Relaxed structures from a DFT study of the reaction MoF6* → MoF5* + F* on Mo(110) precovered with 5.3 NH per nm²

They can include metastable forms and reference structures, such as a clean host or a free molecule. Learned potentials proposed many of the starting structures, and made any amorphous part.

A slab (H6Mo64N6), relaxed in rev-vdW-DF2 with the first 32 atoms held:
76
Lattice="10.9074 0 0 -3.6358 10.2836 0 0 0 25" pbc="T T F"
Mo 0 0 6
Mo 2.727 0 6
Mo 5.454 0 6
Mo 8.181 0 6
Mo -0.909 2.571 6
Mo 1.818 2.571 6
Mo 4.545 2.571 6
Mo 7.272 2.571 6
Mo -1.818 5.142 6
Mo 0.909 5.142 6
Mo 3.636 5.142 6
Mo 6.363 5.142 6
Mo -2.727 7.713 6
Mo 0 7.713 6
Mo 2.727 7.713 6
Mo 5.454 7.713 6
Mo 0.909 1.285 8.226
Mo 3.636 1.285 8.226
Mo 6.363 1.285 8.226
Mo 9.089 1.285 8.226
Mo 0 3.856 8.226
Mo 2.727 3.856 8.226
Mo 5.454 3.856 8.226
Mo 8.181 3.856 8.226
Mo -0.909 6.427 8.226
Mo 1.818 6.427 8.226
Mo 4.545 6.427 8.226
Mo 7.272 6.427 8.226
Mo -1.818 8.998 8.226
Mo 0.909 8.998 8.226
Mo 3.636 8.998 8.226
Mo 6.363 8.998 8.226
Mo 5.437 0.008 10.443
Mo 7.276 2.567 10.39
Mo -0.003 7.721 10.375
Mo -0.884 10.267 10.417
Mo 8.194 0.002 10.475
Mo 1.829 2.545 10.467
Mo -0.903 2.572 10.469
Mo 4.539 2.557 10.508
Mo -1.818 5.142 10.454
Mo 0.911 5.131 10.478
Mo 3.652 5.113 10.488
Mo 6.378 5.133 10.459
Mo -2.719 7.719 10.503
Mo 2.747 7.705 10.486
Mo 5.479 7.705 10.508
Mo -3.603 10.277 10.453
Mo 0.934 1.283 12.558
Mo 6.523 1.299 12.628
Mo 9.123 1.267 12.605
Mo 0.004 3.842 12.642
Mo -0.777 6.449 12.624
Mo 1.776 6.476 12.607
Mo 0.837 8.934 12.634
Mo 3.687 1.256 12.723
Mo 8.169 3.742 12.651
Mo 5.561 3.822 12.664
Mo 2.721 3.908 12.735
Mo 7.361 6.286 12.735
Mo 4.614 6.388 12.745
Mo 6.285 8.944 12.722
Mo -1.817 8.98 12.665
Mo 3.54 9.042 12.657
N 5.381 0.066 13.842
N -1.811 5.144 13.847
N 4.12 2.914 13.907
N 3.061 5.583 13.942
N 7.722 8.007 13.903
N 4.821 8.101 13.961
H 5.414 0.048 14.867
H 4.25 2.899 14.925
H -1.772 5.111 14.873
H 7.806 7.937 14.924
H 3.08 5.572 14.968
H 4.843 8.085 14.988
